Relaxed point defects in Cd2SnGeN4 (I-4)

Each is one defect in a periodic cell, named by the atoms that it adds and removes. Nearby atoms may have rearranged, and its site needn't be the most stable one. Unless it was free, the lattice is the bulk crystal's, which may come from another functional.

Cd in place of one Sn atom (Cd17Ge8N32Sn7, charge -1, atomic moments summing to 0.8 μB), loosely relaxed in r2SCAN:
64
Lattice="-9.993 0 0 0 -9.993 0 -4.9965 -4.9965 9.1622" pbc="T T T"
Cd -9.996 -9.99 0.02
Sn -7.493 -7.491 0
Sn -2.503 -7.495 0.003
Cd -5.005 -0.01 0.01
N -8.48 -8.826 1.208
N -3.538 -8.826 1.173
N -6.497 -6.148 1.205
N -1.503 -6.148 1.194
N -8.499 -3.826 1.211
N -3.504 -3.834 1.205
N -6.488 -1.189 1.197
N -1.522 -1.157 1.205
Ge -7.469 -9.99 2.278
Ge -2.518 -9.961 2.278
Cd -9.997 -7.518 2.305
Cd -4.99 -7.483 2.279
Ge -7.497 -4.993 2.291
Ge -2.5 -4.997 2.282
Cd -10.013 -2.467 2.297
Cd -4.997 -2.508 2.291
N -8.574 -11.075 3.286
N -11.39 -8.921 3.276
N -3.681 -10.988 3.355
N -6.312 -8.984 3.361
N -8.667 -5.989 3.357
N -3.666 -5.984 3.369
N -11.324 -3.999 3.355
N -6.334 -3.999 3.376
Cd -7.501 -12.49 4.604
Cd -10.02 -9.99 4.593
Sn -4.993 -9.99 4.584
Cd -12.471 -7.508 4.566
Cd -7.503 -7.495 4.579
Sn -9.997 -5 4.578
Sn -4.997 -4.996 4.584
Cd -2.498 -2.493 4.569
N -5.993 -11.32 5.803
N -3.992 -8.659 5.8
N -10.993 -6.323 5.8
N -5.986 -6.327 5.795
N -8.998 -3.681 5.805
N -4.008 -3.661 5.791
N -11.063 -11.432 5.855
N -8.898 -8.589 5.862
Cd -12.451 -9.999 6.828
Ge -10.023 -12.525 6.893
Ge -4.995 -12.489 6.877
Cd -7.528 -10 6.854
Ge -9.963 -7.489 6.868
Ge -4.994 -7.495 6.877
Cd -12.497 -4.994 6.864
Cd -7.491 -5.005 6.879
N -11.155 -8.483 7.942
N -11.171 -13.533 7.994
N -6.16 -13.488 7.957
N -13.82 -11.484 7.951
N -8.838 -11.517 7.953
N -6.151 -8.491 7.961
N -13.826 -6.488 7.954
N -8.832 -6.474 7.985
Cd -9.989 -9.994 9.132
Sn -12.494 -7.504 9.148
Cd -4.995 -9.992 9.159
Sn -7.493 -7.499 9.16

Ge in place of one N atom (Cd16Ge9N31Sn8, charge +3), loosely relaxed in r2SCAN:
64
Lattice="-9.993 0 0 0 -9.993 0 -4.9965 -4.9965 9.1622" pbc="T T T"
Cd -4.907 -9.981 0.004
Cd -0.013 -4.997 0.014
Sn -7.438 -2.663 0.041
Sn -2.547 -2.577 0.026
Ge -8.087 -9.83 0.168
N -6.744 -0.945 1.069
N -3.449 -8.822 1.205
N -6.504 -6.244 1.182
N -1.473 -6.171 1.225
N -3.528 -3.889 1.235
N -8.489 -3.88 1.257
N -1.569 -1.279 1.315
Ge -2.516 -9.994 2.324
Cd -4.994 -7.537 2.279
Ge -7.476 -5.066 2.281
Ge -2.492 -5.029 2.31
Cd -9.971 -2.52 2.335
Cd -10.041 -7.492 2.373
Cd -4.916 -2.533 2.393
Ge -7.635 -9.955 2.557
N -8.632 -6.072 3.345
N -6.292 -4.043 3.314
N -3.705 -10.953 3.394
N -11.288 -9.028 3.364
N -6.328 -8.969 3.429
N -3.664 -6.038 3.363
N -11.327 -4.021 3.374
N -8.668 -11.109 3.538
Sn -9.958 -5.015 4.532
Cd -12.462 -12.471 4.551
Sn -9.993 -10 4.644
Sn -4.981 -9.936 4.65
Cd -12.468 -7.499 4.557
Sn -4.966 -5.017 4.573
Cd -7.382 -2.564 4.603
Cd -7.461 -7.468 4.663
N -8.95 -3.681 5.714
N -10.999 -11.338 5.808
N -5.971 -11.307 5.789
N -8.972 -8.654 5.81
N -3.973 -8.567 5.848
N -10.95 -6.352 5.757
N -3.98 -3.654 5.764
N -5.968 -6.27 5.86
Cd -12.369 -4.927 6.651
Ge -9.879 -12.475 6.79
Ge -4.973 -12.478 6.83
Cd -12.468 -9.938 6.79
Cd -7.571 -5.005 6.813
Cd -7.436 -9.958 6.852
Ge -9.97 -7.493 6.872
Ge -4.989 -7.433 6.926
N -11.006 -13.487 7.867
N -6.207 -13.415 7.887
N -13.842 -11.409 7.878
N -8.774 -11.449 7.892
N -11.121 -8.524 7.943
N -6.12 -8.447 7.992
N -8.822 -6.513 7.976
N -13.751 -6.4 8.138
Sn -12.369 -12.344 8.876
Cd -5.606 -5.072 9.031
Cd -9.96 -10.04 9.145
Sn -7.506 -12.432 9.158

Ge in place of one N atom (Cd16Ge9N31Sn8, charge +5), loosely relaxed in r2SCAN:
64
Lattice="-9.993 0 0 0 -9.993 0 -4.9965 -4.9965 9.1622" pbc="T T T"
Cd -4.924 -4.956 0.028
Sn -7.483 -2.526 0.003
N -1.543 -6.103 1.136
N -3.499 -8.815 1.216
N -6.499 -6.186 1.235
N -8.466 -3.854 1.207
N -3.422 -3.751 1.202
N -6.476 -1.155 1.183
N -1.382 -1.093 1.309
Ge -9.948 -9.801 1.864
Ge -2.611 -9.997 2.304
Cd -4.979 -7.484 2.269
Cd -10.055 -7.125 2.318
Ge -7.467 -4.982 2.308
Ge -2.51 -4.976 2.275
Cd -10 -2.743 2.324
Cd -4.927 -2.539 2.293
Ge -7.193 -10.259 2.545
N -8.874 -10.78 3.152
N -11.17 -9.077 3.243
N -3.663 -5.998 3.329
N -3.673 -11.002 3.394
N -6.299 -8.978 3.419
N -8.602 -5.974 3.42
N -11.348 -4.056 3.422
N -6.297 -3.976 3.354
Cd -12.445 -7.42 4.543
Sn -4.924 -9.965 4.63
Cd -7.475 -7.478 4.638
Sn -9.987 -5.003 4.628
Sn -4.964 -4.999 4.566
Cd -12.482 -2.517 4.586
Cd -7.418 -2.631 4.713
Sn -10.007 -9.956 4.788
N -6.021 -11.265 5.745
N -3.898 -8.624 5.747
N -11.036 -11.338 5.832
N -10.942 -6.376 5.799
N -5.953 -6.311 5.798
N -3.999 -3.66 5.803
N -9.027 -3.626 5.786
N -8.936 -8.638 5.86
Ge -5.018 -12.442 6.791
Ge -4.943 -7.507 6.82
Cd -12.411 -4.992 6.788
Cd -7.558 -5.029 6.799
Ge -9.984 -12.469 6.897
Cd -7.464 -9.985 6.938
Cd -12.463 -9.912 6.882
Ge -9.953 -7.486 6.939
N -6.263 -13.402 7.808
N -13.865 -11.443 7.903
N -6.105 -8.46 7.921
N -13.726 -6.534 7.885
N -11.164 -13.507 7.958
N -8.845 -11.471 7.968
N -11.117 -8.493 7.999
N -8.784 -6.467 7.992
Cd -4.99 -4.953 8.443
Sn -12.409 -12.298 8.993
Cd -9.961 -14.968 9.143
Sn -7.512 -12.485 9.146
Cd -5 -9.953 9.125
Sn -7.399 -7.453 9.141

Ge in place of one N atom (Cd16Ge9N31Sn8, charge -1), loosely relaxed in r2SCAN:
64
Lattice="-9.993 0 0 0 -9.993 0 -4.9965 -4.9965 9.1622" pbc="T T T"
Cd -5.017 -9.975 0.01
Sn -2.472 -7.502 -0.001
Ge -8.868 -8.859 1.213
N -3.48 -8.831 1.215
N -6.449 -6.081 1.209
N -1.552 -6.098 1.188
N -8.492 -3.826 1.215
N -3.527 -3.839 1.208
N -6.419 -1.255 1.242
N -1.56 -1.225 1.217
Ge -2.5 -10.014 2.303
Cd -5.02 -7.503 2.269
Ge -7.477 -4.967 2.308
Ge -2.532 -4.972 2.292
Cd -9.982 -2.47 2.28
Cd -4.963 -2.546 2.324
Ge -7.409 -10.134 2.393
Cd -10.187 -7.281 2.5
N -3.649 -11.039 3.368
N -6.263 -9.043 3.406
N -3.672 -5.997 3.368
N -11.337 -3.98 3.358
N -6.298 -4.007 3.402
N -8.601 -11.119 3.49
N -11.414 -9.042 3.477
N -8.632 -5.894 3.453
Cd -7.497 -7.517 4.504
Cd -12.464 -12.484 4.616
Sn -9.958 -10 4.556
Sn -4.935 -10.028 4.594
Cd -2.518 -7.456 4.617
Sn -4.982 -5.015 4.608
Sn -10.01 -4.925 4.612
Cd -7.431 -2.569 4.67
N -10.947 -11.318 5.789
N -5.974 -11.316 5.792
N -3.985 -8.667 5.768
N -8.986 -8.646 5.774
N -5.998 -6.363 5.788
N -10.995 -6.295 5.797
N -8.985 -3.657 5.825
N -3.982 -3.671 5.804
Cd -7.482 -9.993 6.839
Cd -12.429 -9.939 6.796
Ge -5 -7.556 6.843
Ge -9.989 -7.481 6.848
Cd -7.532 -5.042 6.818
Ge -9.944 -12.458 6.876
Ge -4.971 -12.469 6.863
Cd -12.487 -4.955 6.951
N -6.234 -13.455 7.833
N -13.787 -11.387 7.833
N -11.103 -13.436 7.936
N -11.146 -8.472 7.931
N -13.792 -6.576 7.872
N -8.841 -6.493 7.949
N -8.79 -11.465 7.96
N -6.171 -8.507 7.957
Cd -5.221 -5.192 8.879
Sn -12.455 -12.376 9.093
Cd -9.979 -9.97 9.123
Cd -14.966 -10.015 9.154
Sn -12.482 -7.501 9.161
Sn -7.537 -7.529 9.154

Ge in place of one N atom (Cd16Ge9N31Sn8, charge +4, atomic moments summing to 0.7 μB), loosely relaxed in r2SCAN:
64
Lattice="-9.993 0 0 0 -9.993 0 -4.9965 -4.9965 9.1622" pbc="T T T"
Sn -7.54 -7.473 0.007
Cd -4.957 -4.976 0.014
N -1.525 -6.11 1.143
N -3.506 -8.811 1.217
N -6.492 -6.143 1.195
N -8.463 -3.839 1.204
N -3.433 -3.777 1.191
N -6.458 -1.158 1.188
N -1.448 -1.151 1.345
Ge -9.989 -9.878 1.843
Cd -5.003 -7.453 2.236
Ge -2.637 -10.002 2.312
Cd -9.999 -7.16 2.275
Ge -7.444 -4.977 2.291
Ge -2.51 -4.987 2.273
Cd -10.009 -2.768 2.312
Cd -4.924 -2.544 2.293
Ge -7.198 -10.207 2.508
N -8.853 -10.784 3.156
N -11.167 -9.09 3.229
N -3.664 -6.001 3.333
N -3.691 -10.999 3.412
N -6.286 -8.963 3.422
N -8.597 -5.96 3.407
N -11.359 -4.059 3.427
N -6.304 -3.961 3.366
Cd -12.444 -7.425 4.543
Sn -4.93 -9.952 4.646
Cd -7.47 -7.462 4.629
Sn -9.978 -4.999 4.619
Sn -4.965 -4.988 4.567
Cd -12.481 -2.509 4.596
Cd -7.449 -2.598 4.696
Sn -9.997 -9.952 4.781
N -6.029 -11.263 5.745
N -11.02 -11.332 5.818
N -3.886 -8.622 5.762
N -10.94 -6.371 5.788
N -5.95 -6.305 5.801
N -4.003 -3.655 5.802
N -9.034 -3.623 5.792
N -8.928 -8.628 5.852
Ge -5.002 -12.416 6.799
Ge -4.936 -7.498 6.823
Cd -12.384 -4.959 6.793
Cd -7.548 -5.011 6.803
Ge -10.007 -12.466 6.918
Cd -12.452 -9.959 6.927
Cd -7.462 -9.979 6.941
Ge -9.951 -7.478 6.929
N -6.254 -13.393 7.81
N -13.821 -11.456 7.891
N -6.093 -8.457 7.929
N -13.714 -6.518 7.876
N -11.173 -13.475 7.974
N -8.83 -11.468 7.959
N -11.115 -8.478 7.986
N -8.781 -6.465 7.985
Cd -4.944 -4.914 8.447
Cd -9.97 -14.95 9.117
Sn -7.509 -12.481 9.149
Cd -4.968 -9.979 9.098
Sn -7.413 -7.469 9.14
Sn -12.473 -7.512 9.161

Ge in place of one Cd atom (Cd15Ge9N32Sn8, charge +2), loosely relaxed in r2SCAN:
64
Lattice="-9.993 0 0 0 -9.993 0 -4.9965 -4.9965 9.1622" pbc="T T T"
Cd -5 -9.992 0.023
Sn -2.464 -7.525 0.023
Sn -7.534 -2.468 0.026
N -8.68 -9.016 1.052
N -1.317 -0.975 1.055
N -3.485 -8.829 1.217
N -6.537 -6.211 1.196
N -1.481 -6.16 1.19
N -8.515 -3.835 1.194
N -3.457 -3.782 1.197
N -6.512 -1.164 1.218
Ge -7.546 -10.056 2.294
Ge -2.45 -9.93 2.295
Cd -9.999 -7.475 2.305
Cd -5.011 -7.507 2.276
Ge -7.509 -5.008 2.269
Ge -2.484 -4.989 2.268
Cd -9.992 -2.517 2.303
Cd -4.985 -2.486 2.275
N -3.617 -10.969 3.341
N -6.378 -9.016 3.34
N -3.664 -5.994 3.324
N -6.331 -3.998 3.323
N -8.7 -11.01 3.392
N -11.293 -8.97 3.394
N -8.67 -6.005 3.358
N -11.319 -3.989 3.357
Sn -4.999 -4.996 4.53
Cd -12.473 -12.481 4.582
Sn -9.995 -9.99 4.63
Sn -4.997 -9.994 4.581
Cd -7.514 -7.505 4.584
Cd -2.511 -7.476 4.573
Sn -9.993 -4.997 4.582
Cd -7.488 -2.516 4.566
N -5.978 -11.375 5.817
N -10.993 -11.329 5.833
N -8.997 -8.655 5.834
N -4.022 -8.61 5.82
N -11.004 -6.325 5.803
N -6.019 -6.294 5.766
N -8.986 -3.669 5.803
N -3.98 -3.695 5.764
Cd -12.474 -4.991 6.846
Ge -9.985 -12.506 6.893
Ge -4.936 -12.542 6.866
Cd -12.504 -9.981 6.875
Cd -7.485 -10.005 6.875
Ge -10.002 -7.481 6.895
Ge -5.061 -7.445 6.865
Cd -7.514 -5 6.851
N -13.828 -11.504 7.939
N -6.165 -8.478 7.941
N -11.161 -13.508 7.968
N -8.781 -11.53 7.963
N -11.211 -8.453 7.965
N -8.83 -6.474 7.969
N -5.973 -13.675 8.113
N -14.009 -6.31 8.104
Sn -12.524 -12.525 9.135
Cd -4.998 -9.991 9.132
Sn -7.464 -7.456 9.137
Cd -9.993 -9.992 9.16
Ge -4.997 -5.001 9.161

Sn in place of one N atom (Cd16Ge8N31Sn9, charge +1), loosely relaxed in r2SCAN:
64
Lattice="-9.993 0 0 0 -9.993 0 -4.9965 -4.9965 9.1622" pbc="T T T"
Cd -4.993 -9.984 0.033
Sn -7.464 -2.532 0.016
Sn -2.543 -2.53 0.018
N -3.455 -8.829 1.221
Sn -8.966 -8.729 1.241
N -6.433 -6.118 1.168
N -1.581 -6.059 1.163
N -8.485 -3.852 1.209
N -3.553 -3.809 1.227
N -6.42 -1.249 1.239
N -1.513 -1.202 1.238
Ge -2.504 -10.01 2.325
Cd -4.999 -7.503 2.258
Ge -7.48 -5.022 2.268
Ge -2.554 -4.945 2.293
Cd -9.965 -2.507 2.287
Ge -7.363 -10.179 2.441
Cd -4.993 -2.555 2.359
Cd -10.497 -7.22 2.684
N -3.664 -11.033 3.369
N -6.262 -9.021 3.407
N -8.661 -6.028 3.357
N -3.672 -5.998 3.367
N -6.332 -4.068 3.391
N -11.328 -3.99 3.355
N -8.607 -11.127 3.487
N -11.443 -9.063 3.556
Cd -12.458 -12.484 4.6
Sn -9.94 -10.016 4.594
Sn -4.926 -10.003 4.609
Cd -7.462 -7.509 4.577
Sn -4.986 -5.019 4.608
Sn -9.981 -4.947 4.575
Cd -7.4 -2.571 4.638
Cd -2.573 -7.428 4.685
N -10.938 -11.344 5.787
N -5.974 -11.309 5.776
N -8.966 -8.651 5.789
N -3.996 -8.642 5.813
N -10.959 -6.311 5.771
N -5.986 -6.334 5.842
N -8.949 -3.675 5.766
N -3.973 -3.675 5.793
Ge -9.905 -12.483 6.831
Ge -4.946 -12.448 6.825
Cd -12.393 -9.911 6.756
Cd -7.568 -5.027 6.808
Cd -7.453 -9.984 6.854
Ge -9.967 -7.481 6.855
Ge -4.999 -7.537 6.891
Cd -12.449 -4.973 6.881
N -13.771 -11.344 7.772
N -11.049 -13.492 7.884
N -6.187 -13.431 7.855
N -8.776 -11.48 7.928
N -11.137 -8.468 7.925
N -6.159 -8.491 7.997
N -13.782 -6.508 7.951
N -8.827 -6.489 7.962
Cd -5.394 -5.254 8.74
Sn -12.36 -12.319 8.926
Cd -14.956 -10.031 9.148
Cd -9.946 -9.969 9.099
Sn -7.476 -12.484 9.159

Sn in place of one N atom (Cd16Ge8N31Sn9, charge +3), loosely relaxed in r2SCAN:
64
Lattice="-9.993 0 0 0 -9.993 0 -4.9965 -4.9965 9.1622" pbc="T T T"
Cd -4.998 -9.928 0.004
Sn -2.509 -7.462 0.021
Cd -4.977 -4.966 0.016
Sn -7.47 -2.515 0.022
Sn -7.695 -7.411 0.099
N -3.487 -8.804 1.24
N -6.495 -6.092 1.196
N -1.507 -6.1 1.175
N -8.475 -3.826 1.227
N -3.432 -3.794 1.183
N -6.418 -1.203 1.232
N -1.488 -1.181 1.273
Sn -9.744 -9.975 1.603
Cd -5.037 -7.446 2.211
Cd -9.851 -7.148 2.167
Ge -2.562 -10.001 2.301
Ge -2.516 -4.987 2.281
Ge -7.424 -4.943 2.317
Cd -10.034 -2.765 2.346
Cd -4.884 -2.548 2.309
Ge -7.227 -10.297 2.565
N -11.076 -9.086 3.179
N -3.675 -6.005 3.333
N -8.707 -11.044 3.447
N -3.64 -10.986 3.408
N -6.313 -8.969 3.382
N -8.577 -5.911 3.448
N -6.291 -3.93 3.403
N -11.387 -4.051 3.45
Cd -12.397 -7.456 4.463
Cd -12.493 -12.497 4.646
Sn -4.933 -9.95 4.594
Cd -7.47 -7.464 4.631
Sn -9.995 -4.997 4.624
Sn -4.962 -4.985 4.571
Cd -7.509 -2.606 4.737
Sn -9.969 -9.985 4.761
N -6.028 -11.249 5.706
N -3.892 -8.604 5.682
N -11.029 -11.318 5.844
N -10.963 -6.376 5.776
N -5.953 -6.28 5.842
N -8.942 -8.624 5.851
N -4.018 -3.673 5.862
N -9.107 -3.642 5.865
Ge -4.996 -12.34 6.79
Ge -4.929 -7.543 6.791
Cd -7.621 -4.998 6.818
Cd -12.317 -4.944 6.835
Cd -7.478 -9.999 6.914
Cd -12.454 -9.913 6.892
Ge -9.97 -7.478 6.918
Ge -10.06 -12.455 6.982
N -6.27 -13.331 7.8
N -13.819 -11.365 7.835
N -13.687 -6.57 7.836
N -6.111 -8.471 7.897
N -8.835 -11.465 7.98
N -11.128 -8.469 7.982
N -8.825 -6.461 7.997
N -11.246 -13.418 8.082
Cd -4.985 -4.948 8.066
Cd -4.977 -9.954 9.102
Sn -7.439 -7.486 9.112

Sn in place of one N atom (Cd16Ge8N31Sn9, charge +5), loosely relaxed in r2SCAN:
64
Lattice="-9.993 0 0 0 -9.993 0 -4.9965 -4.9965 9.1622" pbc="T T T"
Cd -4.952 -4.967 0.041
Sn -7.469 -2.541 0.031
N -1.56 -6.089 1.139
N -3.493 -8.821 1.222
N -8.473 -3.855 1.23
N -3.434 -3.756 1.188
N -6.446 -1.166 1.198
N -1.387 -1.105 1.244
N -6.518 -6.194 1.252
Sn -9.792 -9.692 1.649
Ge -2.569 -10.005 2.289
Cd -4.973 -7.481 2.266
Ge -7.468 -4.979 2.329
Ge -2.529 -4.962 2.277
Cd -10.025 -2.716 2.31
Cd -4.908 -2.546 2.3
Cd -10.112 -7.017 2.42
Ge -7.124 -10.289 2.599
N -8.79 -10.847 3.205
N -11.173 -9.039 3.238
N -3.668 -5.991 3.339
N -3.635 -11.013 3.381
N -6.26 -8.967 3.442
N -11.356 -4.045 3.416
N -6.294 -3.968 3.367
N -8.588 -5.945 3.479
Cd -12.44 -7.43 4.533
Sn -4.878 -9.977 4.622
Sn -10.005 -4.967 4.65
Sn -4.968 -4.995 4.576
Cd -12.49 -2.527 4.615
Sn -10.003 -9.963 4.744
Cd -7.46 -7.48 4.664
Cd -7.444 -2.598 4.688
N -6.007 -11.258 5.727
N -3.867 -8.644 5.746
N -11.033 -11.326 5.82
N -8.949 -8.647 5.845
N -10.946 -6.372 5.797
N -5.934 -6.301 5.849
N -4.008 -3.675 5.842
N -9.045 -3.589 5.793
Ge -5.021 -12.414 6.797
Ge -4.926 -7.567 6.818
Cd -12.387 -5.003 6.819
Cd -7.637 -5.014 6.776
Ge -10.008 -12.445 6.916
Cd -7.477 -10.001 6.916
Cd -12.443 -9.934 6.905
Ge -9.962 -7.498 6.928
N -6.297 -13.367 7.792
N -13.857 -11.441 7.913
N -6.112 -8.493 7.911
N -13.71 -6.581 7.887
N -11.172 -13.496 7.981
N -8.855 -11.458 7.979
N -11.117 -8.494 8.004
N -8.796 -6.477 7.979
Cd -5.096 -5.04 8.12
Sn -12.458 -12.345 9.05
Cd -9.954 -14.968 9.147
Cd -4.994 -9.959 9.136
Sn -7.41 -7.469 9.117
Sn -7.529 -12.477 9.158

Sn in place of one N atom (Cd16Ge8N31Sn9, charge -1), loosely relaxed in r2SCAN:
64
Lattice="-9.993 0 0 0 -9.993 0 -4.9965 -4.9965 9.1622" pbc="T T T"
Cd -5.009 -9.973 0.014
Sn -2.456 -7.504 0.002
Sn -8.979 -8.851 1.211
N -3.47 -8.831 1.217
N -6.427 -6.056 1.216
N -1.564 -6.077 1.186
N -8.488 -3.826 1.214
N -3.538 -3.839 1.208
N -6.397 -1.278 1.237
N -1.574 -1.242 1.212
Ge -2.501 -10.022 2.303
Cd -5.015 -7.502 2.264
Ge -7.471 -4.957 2.315
Ge -2.543 -4.959 2.292
Cd -4.957 -2.559 2.336
Cd -9.981 -2.468 2.269
Ge -7.374 -10.182 2.414
Cd -10.277 -7.191 2.622
N -3.646 -11.054 3.364
N -6.248 -9.052 3.402
N -3.672 -5.994 3.37
N -11.341 -3.971 3.354
N -6.291 -4.007 3.413
N -8.59 -11.149 3.506
N -11.442 -9.065 3.516
N -8.621 -5.865 3.481
Cd -7.496 -7.523 4.488
Cd -12.456 -12.477 4.625
Sn -9.944 -10.003 4.553
Sn -4.921 -10.037 4.588
Cd -2.531 -7.444 4.634
Sn -4.979 -5.018 4.616
Sn -10.013 -4.894 4.623
Cd -7.413 -2.581 4.69
N -10.929 -11.318 5.79
N -5.967 -11.311 5.789
N -3.984 -8.672 5.756
N -8.978 -8.645 5.771
N -5.997 -6.373 5.789
N -10.991 -6.286 5.791
N -3.974 -3.672 5.807
N -8.977 -3.649 5.834
Cd -7.474 -9.995 6.835
Cd -12.41 -9.925 6.764
Ge -5 -7.58 6.832
Ge -9.986 -7.478 6.839
Cd -7.549 -5.055 6.793
Ge -4.962 -12.463 6.856
Ge -9.924 -12.447 6.88
Cd -12.482 -4.946 6.967
N -6.247 -13.447 7.801
N -13.775 -11.359 7.801
N -13.777 -6.601 7.845
N -11.08 -13.43 7.934
N -11.14 -8.471 7.92
N -8.843 -6.494 7.945
N -8.775 -11.459 7.967
N -6.169 -8.514 7.962
Cd -5.307 -5.278 8.759
Sn -12.414 -12.32 9.058
Cd -9.969 -9.962 9.108
Sn -7.55 -7.543 9.149
Cd -14.959 -10.026 9.157
Sn -12.478 -7.51 9.154

Sn in place of one N atom (Cd16Ge8N31Sn9, charge +2, atomic moments summing to 0.7 μB), loosely relaxed in r2SCAN:
64
Lattice="-9.993 0 0 0 -9.993 0 -4.9965 -4.9965 9.1622" pbc="T T T"
Cd -4.99 -9.95 0.003
Sn -2.501 -7.482 0.016
Cd -4.981 -4.975 0.011
Sn -7.45 -2.503 0.034
Sn -7.669 -7.452 0.139
N -3.483 -8.816 1.243
N -6.486 -6.09 1.205
N -1.52 -6.096 1.167
N -8.468 -3.823 1.23
N -3.454 -3.805 1.188
N -6.395 -1.21 1.246
N -1.521 -1.224 1.311
Sn -9.8 -9.889 1.555
Cd -5.022 -7.443 2.23
Cd -9.882 -7.133 2.192
Ge -2.577 -10.022 2.316
Ge -2.52 -4.982 2.283
Ge -7.422 -4.945 2.318
Cd -4.908 -2.538 2.314
Ge -7.304 -10.107 2.402
Cd -10.006 -2.717 2.359
N -11.116 -9.083 3.215
N -8.683 -11.011 3.414
N -3.651 -11 3.429
N -6.286 -8.948 3.392
N -3.661 -6.003 3.351
N -11.373 -4.043 3.434
N -6.293 -3.942 3.415
N -8.577 -5.914 3.451
Cd -12.4 -7.476 4.48
Cd -12.485 -12.499 4.645
Sn -4.956 -9.953 4.59
Cd -7.463 -7.475 4.626
Sn -9.994 -4.987 4.621
Sn -4.961 -4.989 4.58
Cd -7.51 -12.542 4.682
Sn -9.95 -10.007 4.735
N -6.026 -11.248 5.726
N -3.888 -8.63 5.7
N -11.019 -11.319 5.846
N -8.945 -8.634 5.844
N -10.957 -6.373 5.774
N -5.944 -6.292 5.849
N -9.092 -3.631 5.845
N -4.011 -3.676 5.864
Ge -4.995 -12.345 6.798
Ge -4.921 -7.559 6.801
Cd -7.623 -5 6.798
Cd -12.316 -4.949 6.843
Cd -7.481 -10.002 6.92
Cd -12.456 -9.94 6.907
Ge -9.969 -7.487 6.91
Ge -10.05 -12.461 6.975
N -6.292 -13.337 7.764
N -13.676 -6.583 7.835
N -13.81 -11.403 7.87
N -6.11 -8.477 7.912
N -8.833 -11.474 7.987
N -11.126 -8.474 7.978
N -8.814 -6.474 7.982
N -11.226 -13.428 8.076
Cd -4.993 -4.958 8.057
Cd -14.955 -9.96 9.111
Sn -7.447 -7.495 9.129

Sn in place of one N atom (Cd16Ge8N31Sn9, charge +4, atomic moments summing to 0.7 μB), loosely relaxed in r2SCAN:
64
Lattice="-9.993 0 0 0 -9.993 0 -4.9965 -4.9965 9.1622" pbc="T T T"
Sn -7.576 -7.444 0.026
Cd -4.971 -4.976 0.023
Sn -7.469 -2.526 0.024
N -1.536 -6.099 1.148
N -3.491 -8.814 1.224
N -6.499 -6.136 1.215
N -8.472 -3.839 1.226
N -3.442 -3.783 1.183
N -6.442 -1.166 1.207
N -1.454 -1.163 1.275
Sn -9.794 -9.822 1.639
Cd -5.003 -7.457 2.23
Ge -2.583 -10.008 2.295
Ge -7.443 -4.967 2.314
Ge -2.527 -4.979 2.276
Cd -10.04 -2.751 2.306
Cd -4.902 -2.551 2.302
Cd -10.039 -7.081 2.355
Ge -7.137 -10.28 2.599
N -11.149 -9.059 3.223
N -8.758 -10.904 3.28
N -3.672 -6.001 3.338
N -3.65 -11.004 3.396
N -6.262 -8.956 3.433
N -11.372 -4.054 3.427
N -6.299 -3.95 3.383
N -8.582 -5.935 3.456
Cd -12.428 -7.436 4.517
Cd -12.487 -12.509 4.621
Sn -4.889 -9.959 4.629
Sn -9.996 -4.975 4.635
Sn -4.966 -4.989 4.572
Cd -7.46 -7.466 4.653
Cd -7.477 -2.58 4.69
Sn -9.993 -9.964 4.757
N -6.015 -11.252 5.717
N -3.862 -8.629 5.743
N -11.027 -11.323 5.822
N -8.943 -8.631 5.846
N -10.949 -6.366 5.787
N -5.937 -6.293 5.846
N -4.009 -3.67 5.838
N -9.061 -3.602 5.807
Ge -5.003 -12.383 6.793
Ge -4.923 -7.553 6.814
Cd -12.359 -4.964 6.826
Cd -7.626 -5.003 6.787
Ge -10.027 -12.45 6.939
Cd -7.471 -9.995 6.915
Cd -12.44 -9.949 6.928
Ge -9.965 -7.483 6.922
N -6.288 -13.35 7.782
N -13.825 -11.428 7.882
N -6.105 -8.484 7.913
N -13.699 -6.565 7.868
N -11.189 -13.456 8.011
N -8.839 -11.456 7.967
N -11.119 -8.476 7.994
N -8.803 -6.469 7.982
Cd -5.055 -4.996 8.118
Cd -9.972 -14.943 9.139
Cd -4.973 -9.974 9.112
Sn -7.429 -7.484 9.117
Sn -7.52 -12.471 9.157

Sn in place of one Cd atom (Cd15Ge8N32Sn9, charge +2), relaxed in r2SCAN:
64
Lattice="-9.993 0 0 0 -9.993 0 -4.9965 -4.9965 9.1622" pbc="T T T"
Cd -4.999 -9.991 0.007
Sn -0.001 -9.991 0
Sn -2.504 -7.489 0.025
Sn -7.492 -2.501 0.024
N -8.581 -8.921 1.126
N -1.416 -1.071 1.122
N -3.495 -8.83 1.212
N -6.515 -6.188 1.209
N -1.493 -6.153 1.202
N -8.502 -3.838 1.202
N -3.483 -3.806 1.212
N -6.501 -1.162 1.212
Ge -7.506 -10.036 2.305
Ge -2.488 -9.95 2.305
Cd -5.005 -7.5 2.288
Cd -10.002 -7.449 2.321
Ge -7.498 -5.003 2.285
Ge -2.496 -4.992 2.286
Cd -9.989 -2.542 2.318
Cd -4.992 -2.492 2.29
N -6.329 -3.998 3.349
N -8.691 -11.003 3.365
N -3.638 -10.981 3.356
N -11.298 -8.981 3.365
N -6.355 -9.004 3.356
N -8.66 -5.997 3.37
N -3.668 -5.995 3.35
N -11.329 -3.995 3.37
Cd -12.484 -12.488 4.588
Sn -9.993 -9.991 4.603
Sn -4.996 -9.994 4.58
Cd -7.503 -7.498 4.588
Cd -2.503 -7.487 4.567
Sn -9.993 -4.996 4.582
Sn -4.999 -4.997 4.558
Cd -7.494 -2.505 4.564
N -5.988 -11.353 5.801
N -10.993 -11.325 5.808
N -8.995 -8.658 5.809
N -4.009 -8.633 5.803
N -10.997 -6.334 5.79
N -6.009 -6.303 5.794
N -8.993 -3.659 5.79
N -3.988 -3.689 5.792
Cd -12.451 -4.989 6.833
Cd -7.539 -5.003 6.835
Ge -9.988 -12.494 6.877
Ge -4.956 -12.504 6.856
Cd -12.498 -9.987 6.862
Cd -7.491 -9.999 6.861
Ge -9.999 -7.493 6.877
Ge -5.04 -7.485 6.856
N -13.829 -11.495 7.944
N -8.802 -11.506 7.949
N -11.188 -8.477 7.949
N -6.164 -8.489 7.947
N -6.072 -13.575 8.039
N -11.156 -13.495 7.957
N -8.836 -6.487 7.957
N -13.919 -6.408 8.036
Sn -12.491 -12.487 9.135
Cd -4.997 -9.991 9.146
Sn -7.502 -7.501 9.136
Cd -9.994 -9.992 9.159
